Relaxed structures: Fm-3m Au(100) on Pbam PbZrO3(001)

8 cells of Au(100) on 1 of PbZrO3(001), with [011] along [100]; the film is strained by +1.5% and +1.1% in the plane and −2.4% along its normal. The learned potential PET-MAD placed the film on the substrate, for up to three pairs of terminations. DFT then relaxed up to 6 Å on each side of the interface, with the rest of the substrate held and the rest of the film rigid, and the same atoms of each slab alone.

The strained slab of Fm-3m Au(100) alone (Au48), relaxed in r2SCAN+rVV10:
48
Lattice="5.8805 0 0 0 11.8044 0 0 0 23.04" pbc="T T F"
Au 0.022 0.005 6.543
Au 2.962 0.005 6.543
Au 0.022 2.959 6.543
Au 2.962 2.954 6.543
Au 0.022 5.906 6.542
Au 2.961 5.905 6.542
Au 0.021 8.856 6.542
Au 2.961 8.86 6.543
Au 1.489 1.481 8.513
Au 4.431 1.48 8.513
Au 1.49 4.431 8.514
Au 4.429 4.431 8.513
Au 1.49 7.382 8.512
Au 4.429 7.382 8.511
Au 1.489 10.333 8.513
Au 4.43 10.333 8.513
Au 0.018 0.005 10.524
Au 2.958 0.005 10.523
Au 0.017 2.957 10.524
Au 2.958 2.956 10.524
Au 0.017 5.908 10.523
Au 2.958 5.908 10.524
Au 0.017 8.858 10.523
Au 2.958 8.859 10.523
Au 1.486 1.481 12.525
Au 4.426 1.481 12.525
Au 1.486 4.432 12.525
Au 4.426 4.432 12.525
Au 1.486 7.383 12.525
Au 4.426 7.383 12.525
Au 1.486 10.334 12.525
Au 4.426 10.334 12.525
Au 0.013 -0.001 14.546
Au 2.954 -0.001 14.546
Au 0.013 2.95 14.546
Au 2.954 2.95 14.546
Au 0.013 5.901 14.546
Au 2.954 5.901 14.546
Au 0.013 8.852 14.546
Au 2.954 8.852 14.546
Au 1.485 1.476 16.529
Au 4.426 1.476 16.529
Au 1.485 4.427 16.529
Au 4.426 4.427 16.529
Au 1.485 7.378 16.529
Au 4.426 7.378 16.529
Au 1.485 10.329 16.529
Au 4.426 10.329 16.529

The interface (Au48O72Pb24Zr24), relaxed in r2SCAN+rVV10:
168
Lattice="5.8805 0 0 0 11.8044 0 0 0 50.4" pbc="T T F"
Pb 1.123 1.361 7.687
Pb 4.069 4.543 7.695
Pb 1.805 7.257 7.703
Pb 4.75 10.448 7.702
O 4.814 0.945 7.826
O 1.878 4.953 7.827
O 3.997 6.843 7.828
O 1.06 10.867 7.828
O 0.334 2.697 9.508
O 3.272 3.201 9.506
O 2.614 8.608 9.508
O 5.556 9.095 9.502
Zr 4.384 1.483 9.793
Zr 1.443 4.419 9.793
Zr 4.435 7.383 9.792
Zr 1.496 10.324 9.793
O 5.875 5.896 9.861
O 2.944 11.802 9.863
O 2.935 5.903 10.331
O 5.878 11.8 10.332
Pb 1.174 1.439 11.867
O 4.551 1.85 11.855
O 1.608 4.05 11.856
Pb 4.113 4.468 11.868
Pb 1.763 7.347 11.87
O 4.275 7.749 11.855
O 1.337 9.956 11.856
Pb 4.701 10.369 11.87
O 0 0 13.52
O 2.94 5.902 13.52
O 2.94 0 13.726
O 0 5.902 13.726
Zr 4.36 1.469 13.907
Zr 1.42 4.433 13.907
Zr 4.46 7.371 13.907
Zr 1.52 10.335 13.907
O 0.182 2.816 14.172
O 3.122 3.086 14.172
O 2.759 8.718 14.172
O 5.699 8.989 14.172
O 4.705 1.11 15.958
Pb 1.231 1.52 15.958
Pb 4.172 4.382 15.958
O 1.764 4.792 15.958
O 4.116 7.013 15.958
Pb 1.709 7.422 15.958
Pb 4.649 10.284 15.958
O 1.176 10.694 15.958
O 0.182 2.816 17.744
O 3.122 3.086 17.744
O 2.759 8.718 17.744
O 5.699 8.989 17.744
Zr 4.36 1.469 18.009
Zr 1.42 4.433 18.009
Zr 4.46 7.371 18.009
Zr 1.52 10.335 18.009
O 2.94 0 18.19
O 0 5.902 18.19
O 0 0 18.397
O 2.94 5.902 18.397
Pb 1.189 1.45 20.055
O 4.562 1.858 20.055
O 1.622 4.045 20.055
Pb 4.129 4.452 20.055
Pb 1.752 7.352 20.055
O 4.259 7.76 20.055
O 1.319 9.947 20.055
Pb 4.692 10.354 20.055
O 0 0 21.712
O 2.94 5.902 21.712
O 2.94 0 21.919
O 0 5.902 21.919
Zr 4.36 1.469 22.1
Zr 1.42 4.433 22.1
Zr 4.46 7.371 22.1
Zr 1.52 10.335 22.1
O 0.182 2.816 22.365
O 3.122 3.086 22.365
O 2.759 8.718 22.365
O 5.699 8.989 22.365
O 4.705 1.11 24.151
Pb 1.231 1.52 24.151
Pb 4.172 4.382 24.151
O 1.764 4.792 24.151
O 4.116 7.013 24.151
Pb 1.709 7.422 24.151
Pb 4.649 10.284 24.151
O 1.176 10.694 24.151
O 0.161 2.837 25.912
O 3.102 3.066 25.91
O 2.781 8.74 25.911
O 5.721 8.966 25.908
Zr 4.38 1.475 26.193
Zr 1.44 4.426 26.193
Zr 4.44 7.378 26.193
Zr 1.5 10.327 26.193
O 2.936 0.003 26.404
O 0.002 5.903 26.405
O 2.941 5.902 26.613
O 5.878 11.803 26.612
Pb 1.333 1.377 28.295
O 4.455 1.835 28.252
O 1.53 4.066 28.252
Pb 4.263 4.52 28.291
Pb 1.605 7.279 28.297
O 4.367 7.737 28.252
O 1.414 9.967 28.252
Pb 4.555 10.423 28.294
O 2.937 0.002 29.894
O 0.004 5.902 29.893
O 2.942 5.902 29.854
O 5.878 11.802 29.855
Zr 4.377 1.495 30.214
Zr 1.436 4.403 30.215
Zr 4.445 7.396 30.214
Zr 1.505 10.306 30.215
O 0.051 2.895 30.416
O 2.991 3.004 30.423
O 2.896 8.801 30.416
O 5.836 8.902 30.422
Au 2.943 5.898 32.749
Au 0.004 11.8 32.749
Au 0.006 2.94 32.755
Au 2.946 2.952 32.755
Au 0.003 5.896 32.756
Au 2.942 8.843 32.754
Au 0.002 8.853 32.755
Au 2.944 11.799 32.756
Au 4.415 1.482 34.741
Au 1.474 4.41 34.741
Au 4.412 7.384 34.74
Au 1.472 10.312 34.741
Au 1.478 1.483 34.754
Au 4.418 4.41 34.754
Au 1.469 7.385 34.754
Au 4.41 10.312 34.754
Au 0.003 5.897 36.748
Au 2.943 5.898 36.744
Au 0.003 11.8 36.744
Au 2.944 11.799 36.748
Au 0.005 2.945 36.774
Au 2.945 2.948 36.773
Au 0.002 8.85 36.773
Au 2.942 8.847 36.774
Au 1.473 1.47 38.764
Au 4.414 1.47 38.764
Au 1.473 4.421 38.764
Au 4.414 4.421 38.764
Au 1.473 7.372 38.764
Au 4.414 7.372 38.764
Au 1.473 10.323 38.764
Au 4.414 10.323 38.764
Au 0 2.939 40.785
Au 2.941 2.939 40.785
Au 0 5.89 40.785
Au 2.941 5.89 40.785
Au 0 8.841 40.785
Au 2.941 8.841 40.785
Au 0 11.793 40.785
Au 2.941 11.793 40.785
Au 1.472 1.465 42.768
Au 4.413 1.465 42.768
Au 1.472 4.416 42.768
Au 4.413 4.416 42.768
Au 1.472 7.367 42.768
Au 4.413 7.367 42.768
Au 1.472 10.318 42.768
Au 4.413 10.318 42.768

The interface (Au48O72Pb24Zr24), relaxed in r2SCAN+rVV10:
168
Lattice="5.8805 0 0 0 11.8044 0 0 0 50.4" pbc="T T F"
O 0.055 2.835 7.444
O 2.994 3.064 7.445
O 2.888 8.742 7.442
O 5.832 8.959 7.432
O 2.938 0.002 7.718
Zr 4.312 1.585 7.746
Zr 1.372 4.317 7.748
O 5.872 5.895 7.724
Zr 4.505 7.492 7.745
Zr 1.564 10.216 7.749
O 2.937 5.903 8.029
O 0.001 11.802 8.028
Pb 1.255 1.322 9.544
Pb 4.201 4.589 9.541
Pb 1.68 7.224 9.553
Pb 4.617 10.495 9.56
O 4.401 1.775 9.685
O 1.453 4.12 9.686
O 4.426 7.681 9.686
O 1.484 10.019 9.688
O 0.002 0 11.283
O 2.937 5.905 11.28
O 5.878 5.901 11.622
O 2.945 11.802 11.619
Zr 4.368 1.481 11.762
Zr 1.427 4.426 11.761
Zr 4.452 7.381 11.761
Zr 1.513 10.328 11.762
O 0.182 2.816 12.019
O 3.122 3.086 12.019
O 2.759 8.718 12.019
O 5.699 8.989 12.019
O 4.705 1.11 13.804
Pb 1.231 1.52 13.804
Pb 4.172 4.382 13.804
O 1.764 4.792 13.804
O 4.116 7.013 13.804
Pb 1.709 7.422 13.804
Pb 4.649 10.284 13.804
O 1.176 10.694 13.804
O 0.182 2.816 15.59
O 3.122 3.086 15.59
O 2.759 8.718 15.59
O 5.699 8.989 15.59
Zr 4.36 1.469 15.856
Zr 1.42 4.433 15.856
Zr 4.46 7.371 15.856
Zr 1.52 10.335 15.856
O 2.94 0 16.036
O 0 5.902 16.036
O 0 0 16.243
O 2.94 5.902 16.243
Pb 1.189 1.45 17.901
O 4.562 1.858 17.901
O 1.622 4.045 17.901
Pb 4.129 4.452 17.901
Pb 1.752 7.352 17.901
O 4.259 7.76 17.901
O 1.319 9.947 17.901
Pb 4.692 10.354 17.901
O 0 0 19.559
O 2.94 5.902 19.559
O 2.94 0 19.766
O 0 5.902 19.766
Zr 4.36 1.469 19.946
Zr 1.42 4.433 19.946
Zr 4.46 7.371 19.946
Zr 1.52 10.335 19.946
O 0.182 2.816 20.212
O 3.122 3.086 20.212
O 2.759 8.718 20.212
O 5.699 8.989 20.212
O 4.705 1.11 21.997
Pb 1.231 1.52 21.997
Pb 4.172 4.382 21.997
O 1.764 4.792 21.997
O 4.116 7.013 21.997
Pb 1.709 7.422 21.997
Pb 4.649 10.284 21.997
O 1.176 10.694 21.997
O 0.182 2.816 23.784
O 3.122 3.086 23.784
O 2.759 8.718 23.784
O 5.699 8.989 23.784
Zr 4.36 1.469 24.049
Zr 1.42 4.433 24.049
Zr 4.46 7.371 24.049
Zr 1.52 10.335 24.049
O 2.94 0 24.229
O 0 5.902 24.229
O 0 0 24.436
O 2.94 5.902 24.436
Pb 1.154 1.444 26.087
O 4.56 1.834 26.096
O 1.619 4.07 26.096
Pb 4.095 4.46 26.087
Pb 1.777 7.354 26.101
O 4.255 7.742 26.098
O 1.315 9.966 26.098
Pb 4.717 10.355 26.101
O 0.016 0.017 27.716
O 2.956 5.888 27.716
O 0.021 5.937 28.109
O 2.961 11.773 28.109
Zr 4.359 1.504 28.16
Zr 1.419 4.403 28.16
Zr 4.444 7.406 28.166
Zr 1.503 10.305 28.166
O 0.207 2.787 28.377
O 3.147 3.119 28.379
O 2.671 8.645 28.363
O 5.612 9.065 28.364
Pb 1.199 1.308 30.121
Pb 4.139 4.6 30.121
Pb 1.708 7.207 30.125
Pb 4.649 10.505 30.125
O 4.8 1.033 30.158
O 1.859 4.875 30.159
O 3.996 6.947 30.166
O 1.056 10.766 30.167
Au 4.39 1.465 32.737
Au 1.45 4.47 32.737
Au 4.311 7.362 32.732
Au 1.371 10.377 32.731
Au 1.462 1.55 32.905
Au 4.403 4.386 32.907
Au 1.351 7.445 32.9
Au 4.291 10.296 32.902
Au 2.875 0.017 34.808
Au 5.817 0.016 34.798
Au 2.912 2.975 34.835
Au 5.853 2.961 34.835
Au 2.877 5.921 34.798
Au 5.817 5.92 34.808
Au 2.839 8.864 34.824
Au 5.78 8.877 34.823
Au 1.415 1.487 36.839
Au 4.354 1.487 36.819
Au 1.414 4.451 36.82
Au 4.355 4.451 36.838
Au 1.393 7.394 36.837
Au 4.335 7.393 36.818
Au 1.394 10.349 36.818
Au 4.333 10.348 36.836
Au 2.873 0.017 38.833
Au 5.814 0.017 38.833
Au 2.873 2.968 38.833
Au 5.814 2.968 38.833
Au 2.873 5.919 38.833
Au 5.814 5.919 38.833
Au 2.873 8.87 38.833
Au 5.814 8.87 38.833
Au 1.4 1.487 40.854
Au 4.341 1.487 40.854
Au 1.4 4.438 40.854
Au 4.341 4.438 40.854
Au 1.4 7.389 40.854
Au 4.341 7.389 40.854
Au 1.4 10.34 40.854
Au 4.341 10.34 40.854
Au 2.872 0.012 42.837
Au 5.813 0.012 42.837
Au 2.872 2.963 42.837
Au 5.813 2.963 42.837
Au 2.872 5.915 42.837
Au 5.813 5.915 42.837
Au 2.872 8.866 42.837
Au 5.813 8.866 42.837
